Relaxed structures: P213 PtAl(111) on P63/mmc Ru(0001)

1 cell of PtAl(111) on 7 of Ru(0001), with [01-1] along [5-4-10]; the film is strained by +3.7% and +3.7% in the plane and −3.1% along its normal. The learned potential PET-MAD placed the film on the substrate, for up to three pairs of terminations. DFT then relaxed up to 6 Å on each side of the interface, with the rest of the substrate held and the rest of the film rigid, and the same atoms of each slab alone.

The interface (20 Al, 20 Pt and 42 Ru atoms), relaxed in r2SCAN+rVV10:
82
Lattice="-1.3496 7.0126 0 -5.3983 -4.6751 0 0 0 38.4" pbc="T T F"
Ru -5.397 -3.118 6.716
Ru -4.048 -0.78 6.716
Ru -1.349 -0.78 6.716
Ru -5.397 1.557 6.716
Ru -2.698 1.557 6.716
Ru -4.048 3.895 6.716
Ru -1.349 3.895 6.716
Ru -5.398 -1.558 8.768
Ru -2.699 -1.558 8.768
Ru -4.049 0.779 8.768
Ru -1.349 0.78 8.768
Ru -5.398 3.117 8.768
Ru -2.699 3.117 8.768
Ru -1.349 5.455 8.768
Ru -5.399 -3.118 10.919
Ru -4.049 -0.78 10.919
Ru -1.35 -0.78 10.919
Ru -5.399 1.557 10.919
Ru -2.7 1.557 10.919
Ru -4.049 3.895 10.919
Ru -1.35 3.895 10.919
Ru -5.401 -1.554 13.07
Ru -2.705 -1.559 13.063
Ru -4.052 0.779 13.067
Ru -1.359 0.775 13.072
Ru -5.397 3.112 13.071
Ru -2.7 3.113 13.062
Ru -1.352 5.458 13.062
Ru -5.401 -3.117 15.172
Ru -4.016 -0.772 15.197
Ru -1.358 -0.794 15.178
Ru -5.412 1.525 15.2
Ru -2.724 1.584 15.199
Ru -4.035 3.899 15.177
Ru -1.361 3.91 15.177
Ru -5.392 -1.5 17.176
Ru -1.405 0.76 17.18
Ru -5.353 3.085 17.177
Ru -2.705 -1.576 17.313
Ru -4.05 0.781 17.296
Ru -2.681 3.124 17.309
Ru -1.369 5.47 17.314
Al -5.397 -3.112 19.047
Pt -1.543 -0.494 19.56
Pt -4.197 3.579 19.559
Pt -0.992 3.935 19.56
Al -3.94 -1.051 20.224
Al -5.683 1.61 20.228
Al -2.511 1.786 20.223
Pt -5.398 -3.116 21.426
Al -2.696 4.675 21.371
Pt -5.565 -0.226 22.224
Pt -2.42 -0.031 22.221
Pt -4.157 2.599 22.222
Al -3.82 -2.086 23.102
Al -6.644 2.017 23.102
Al -1.678 2.412 23.102
Pt -2.699 4.678 23.939
Al -4.048 0.782 24.061
Pt -5.481 -1.272 24.954
Pt -1.552 0.567 24.953
Pt -5.111 3.05 24.954
Al -2.967 -1.504 25.804
Al -2.607 2.86 25.805
Al -1.169 5.661 25.805
Pt -4.047 0.781 26.655
Al -5.397 -3.114 26.785
Pt -1.401 -0.487 27.667
Pt -4.276 3.709 27.665
Pt -1.073 3.799 27.667
Al -3.95 -1 28.502
Al -5.641 1.588 28.5
Al -2.554 1.757 28.502
Al -2.699 4.676 29.376
Pt -5.397 -3.112 29.476
Pt -5.448 -0.274 30.438
Pt -2.433 0.104 30.441
Pt -4.267 2.53 30.435
Al -3.729 -2.059 31.145
Al -1.746 2.488 31.141
Al -1.273 6.607 31.144
Pt -2.697 4.682 31.712

The strained slab of P213 PtAl(111) alone (20 Al and 20 Pt atoms), relaxed in r2SCAN+rVV10:
40
Lattice="-1.3496 7.0126 0 -5.3983 -4.6751 0 0 0 25.92" pbc="T T F"
Al -5.402 -3.119 6.591
Pt -1.448 -0.467 7.3
Pt -4.273 3.652 7.293
Pt -1.022 3.822 7.301
Al -3.942 -1.077 7.947
Al -5.705 1.616 7.942
Al -2.496 1.793 7.944
Al -2.698 4.672 9.015
Pt -5.399 -3.12 9.087
Pt -5.574 -0.186 9.919
Pt -2.454 -0.064 9.921
Pt -4.122 2.585 9.914
Al -3.839 -2.104 10.787
Al -6.647 2.037 10.784
Al -1.663 2.403 10.782
Pt -2.698 4.674 11.598
Al -4.049 0.781 11.74
Pt -5.482 -1.273 12.633
Pt -1.554 0.566 12.632
Pt -5.113 3.049 12.633
Al -2.968 -1.505 13.483
Al -2.609 2.858 13.484
Al -1.171 5.66 13.484
Pt -4.049 0.78 14.334
Al -5.399 -3.115 14.464
Pt -1.402 -0.489 15.346
Pt -4.277 3.708 15.345
Pt -1.075 3.797 15.346
Al -3.951 -1.001 16.181
Al -5.643 1.587 16.179
Al -2.556 1.755 16.181
Al -2.7 4.675 17.055
Pt -5.399 -3.113 17.155
Pt -5.45 -0.275 18.117
Pt -2.435 0.103 18.12
Pt -4.269 2.528 18.114
Al -3.731 -2.061 18.824
Al -1.747 2.487 18.82
Al -1.274 6.605 18.823
Pt -2.698 4.681 19.391

The interface (20 Al, 20 Pt and 42 Ru atoms), relaxed in r2SCAN+rVV10:
82
Lattice="-1.3496 7.0126 0 -5.3983 -4.6751 0 0 0 38.4" pbc="T T F"
Ru -5.397 -3.118 6.744
Ru -4.048 -0.78 6.744
Ru -1.349 -0.78 6.744
Ru -5.397 1.557 6.744
Ru -2.698 1.557 6.744
Ru -4.048 3.895 6.744
Ru -1.349 3.895 6.744
Ru -5.398 -1.558 8.796
Ru -2.699 -1.558 8.796
Ru -4.049 0.779 8.796
Ru -1.349 0.78 8.796
Ru -5.398 3.117 8.796
Ru -2.699 3.117 8.796
Ru -1.349 5.455 8.796
Ru -5.399 -3.118 10.947
Ru -4.049 -0.78 10.947
Ru -1.35 -0.78 10.947
Ru -5.399 1.557 10.947
Ru -2.7 1.557 10.947
Ru -4.049 3.895 10.947
Ru -1.35 3.895 10.947
Ru -5.401 -1.56 13.099
Ru -2.71 -1.559 13.097
Ru -4.051 0.774 13.093
Ru -1.349 0.785 13.096
Ru -5.406 3.118 13.093
Ru -2.697 3.122 13.091
Ru -1.348 5.448 13.096
Ru -5.393 -3.105 15.236
Ru -4.064 -0.775 15.234
Ru -1.351 -0.779 15.189
Ru -5.401 1.551 15.213
Ru -2.697 1.564 15.209
Ru -4.056 3.898 15.211
Ru -1.347 3.885 15.238
Ru -2.685 -1.526 17.234
Ru -1.336 0.751 17.233
Ru -1.388 5.458 17.238
Ru -4.017 0.768 17.294
Ru -5.423 3.098 17.29
Ru -2.71 3.152 17.291
Ru -5.4 -1.555 17.399
Pt -5.502 1.37 19.446
Pt -2.475 1.569 19.446
Pt -4.162 4.087 19.448
Al -5.371 -3.372 19.807
Al -3.837 -0.625 19.81
Al -1.579 4.004 19.807
Pt -1.349 -0.779 20.827
Al -4.045 2.336 21.26
Pt -5.53 0.221 21.945
Pt -3.786 -2.336 21.95
Pt -1.473 2.101 21.951
Al -5.225 -4.487 22.726
Al -2.952 0.05 22.726
Al -2.616 4.429 22.723
Pt -4.047 2.335 23.711
Al -5.397 -1.559 23.777
Pt -2.903 -1.775 24.65
Pt -1.433 1.061 24.651
Pt -1.063 5.383 24.651
Al -3.958 0.517 25.502
Al -5.667 3.166 25.5
Al -2.52 3.319 25.501
Pt -5.398 -1.561 26.352
Al -1.349 -0.781 26.482
Pt -5.619 1.336 27.373
Pt -2.401 1.477 27.374
Pt -4.13 4.193 27.375
Al -5.29 -3.372 28.176
Al -3.884 -0.563 28.175
Al -1.625 3.927 28.175
Pt -1.35 -0.781 29.125
Al -4.051 2.334 29.09
Pt -3.657 -2.266 30.157
Pt -5.661 0.309 30.155
Pt -1.493 1.956 30.155
Al -5.079 -4.388 30.847
Al -3.112 0.132 30.847
Al -2.614 4.255 30.849
Pt -4.052 2.336 31.483
Al -5.403 -1.556 31.685

The strained slab of P213 PtAl(111) alone (20 Al and 20 Pt atoms), relaxed in r2SCAN+rVV10:
40
Lattice="-1.3496 7.0126 0 -5.3983 -4.6751 0 0 0 25.6" pbc="T T F"
Pt -5.376 1.3 6.669
Pt -2.488 1.699 6.676
Pt -4.271 4.002 6.67
Al -5.381 -3.447 7.177
Al -3.766 -0.606 7.169
Al -1.644 4.05 7.168
Pt -1.348 -0.779 8.022
Al -4.049 2.335 8.443
Pt -3.82 -2.359 9.232
Pt -5.496 0.204 9.229
Pt -1.474 2.145 9.232
Al -5.245 -4.503 9.988
Al -2.926 0.044 9.984
Al -2.623 4.456 9.987
Pt -4.049 2.336 10.922
Al -5.396 -1.557 11.046
Pt -2.902 -1.773 11.907
Pt -1.432 1.063 11.907
Pt -1.063 5.385 11.908
Al -3.957 0.519 12.758
Al -5.666 3.169 12.757
Al -2.519 3.321 12.758
Pt -5.397 -1.559 13.608
Al -1.349 -0.779 13.738
Pt -5.619 1.338 14.63
Pt -2.401 1.479 14.631
Pt -4.13 4.195 14.631
Al -5.289 -3.37 15.432
Al -3.883 -0.56 15.432
Al -1.625 3.929 15.431
Al -4.051 2.336 16.346
Pt -1.35 -0.779 16.381
Pt -3.657 -2.264 17.414
Pt -5.661 0.311 17.411
Pt -1.493 1.958 17.411
Al -5.079 -4.386 18.104
Al -3.112 0.134 18.104
Al -2.614 4.257 18.105
Pt -4.052 2.338 18.74
Al -5.403 -1.554 18.942

The interface (20 Al, 20 Pt and 42 Ru atoms), relaxed in r2SCAN+rVV10:
82
Lattice="-1.3496 7.0126 0 -5.3983 -4.6751 0 0 0 38.4" pbc="T T F"
Ru -5.397 -3.118 6.922
Ru -4.048 -0.78 6.922
Ru -1.349 -0.78 6.922
Ru -5.397 1.557 6.922
Ru -2.698 1.557 6.922
Ru -4.048 3.895 6.922
Ru -1.349 3.895 6.922
Ru -5.398 -1.558 8.974
Ru -2.699 -1.558 8.974
Ru -4.049 0.779 8.974
Ru -1.349 0.78 8.974
Ru -5.398 3.117 8.974
Ru -2.699 3.117 8.974
Ru -1.349 5.455 8.974
Ru -5.399 -3.118 11.125
Ru -4.049 -0.78 11.125
Ru -1.35 -0.78 11.125
Ru -5.399 1.557 11.125
Ru -2.7 1.557 11.125
Ru -4.049 3.895 11.125
Ru -1.35 3.895 11.125
Ru -5.396 -1.566 13.276
Ru -2.705 -1.558 13.27
Ru -4.051 0.779 13.271
Ru -1.349 0.786 13.277
Ru -5.409 3.115 13.276
Ru -2.703 3.112 13.27
Ru -1.35 5.455 13.271
Ru -5.399 -3.119 15.44
Ru -4.045 -0.766 15.391
Ru -1.344 -0.78 15.379
Ru -5.389 1.546 15.392
Ru -2.715 1.553 15.395
Ru -4.054 3.901 15.38
Ru -1.354 3.887 15.38
Ru -2.678 -1.571 17.421
Ru -2.7 3.144 17.424
Ru -1.37 5.444 17.423
Ru -5.368 -1.488 17.452
Ru -1.424 0.767 17.457
Ru -5.354 3.055 17.456
Ru -4.051 0.78 17.566
Al -5.4 -3.111 19.359
Pt -2.705 4.659 19.663
Pt -3.945 -1.022 19.863
Pt -5.672 1.592 19.866
Pt -2.541 1.766 19.861
Al -1.496 -0.279 20.828
Al -4.416 3.506 20.841
Al -0.834 3.78 20.84
Al -4.046 0.776 21.727
Pt -5.398 -3.113 21.849
Pt -2.996 -1.488 22.627
Pt -2.609 2.813 22.628
Pt -1.129 5.686 22.633
Al -5.502 -1.238 23.567
Al -1.568 0.524 23.566
Al -5.064 3.051 23.567
Pt -4.043 0.779 24.359
Al -2.693 4.676 24.489
Pt -3.839 -2.123 25.382
Pt -6.659 2.056 25.383
Pt -1.631 2.407 25.382
Al -5.572 -0.208 26.233
Al -2.427 -0.053 26.233
Al -4.132 2.596 26.232
Pt -2.691 4.675 27.068
Al -5.395 -3.117 27.223
Pt -3.983 -1.02 28.111
Pt -5.633 1.629 28.11
Pt -2.515 1.731 28.111
Al -1.429 -0.562 28.913
Al -4.189 3.713 28.913
Al -1.113 3.859 28.913
Pt -5.391 -3.118 29.777
Al -4.042 0.781 30.072
Pt -3.024 -1.508 30.872
Pt -2.571 2.802 30.877
Pt -1.129 5.718 30.872
Al -5.479 -1.164 31.471
Al -1.637 0.506 31.476
Al -5.005 3.002 31.474

The strained slab of P213 PtAl(111) alone (20 Al and 20 Pt atoms), relaxed in r2SCAN+rVV10:
40
Lattice="-1.3496 7.0126 0 -5.3983 -4.6751 0 0 0 25.6" pbc="T T F"
Pt -2.695 4.664 6.645
Al -5.387 -3.122 6.767
Pt -4.009 -1.132 7.533
Pt -5.718 1.699 7.536
Pt -2.405 1.749 7.534
Al -1.479 -0.513 8.229
Al -4.216 3.635 8.233
Al -1.04 3.864 8.233
Al -4.048 0.774 9.242
Pt -5.388 -3.12 9.279
Pt -2.96 -1.502 10.179
Pt -2.613 2.837 10.175
Pt -1.157 5.651 10.177
Al -5.495 -1.275 11.028
Al -1.544 0.541 11.029
Al -5.086 3.049 11.027
Pt -4.043 0.77 11.859
Al -2.693 4.667 11.989
Pt -3.838 -2.132 12.882
Pt -6.659 2.047 12.883
Pt -1.631 2.398 12.882
Al -5.572 -0.217 13.733
Al -2.427 -0.062 13.733
Al -4.132 2.587 13.732
Pt -2.691 4.666 14.568
Al -5.395 -3.126 14.722
Pt -3.983 -1.029 15.611
Pt -5.633 1.62 15.61
Pt -2.515 1.722 15.611
Al -1.429 -0.571 16.413
Al -4.189 3.704 16.413
Al -1.113 3.85 16.413
Pt -5.391 -3.128 17.277
Al -4.042 0.772 17.572
Pt -3.024 -1.517 18.372
Pt -2.571 2.793 18.377
Pt -1.129 5.709 18.372
Al -5.479 -1.173 18.971
Al -1.637 0.497 18.976
Al -5.005 2.993 18.974
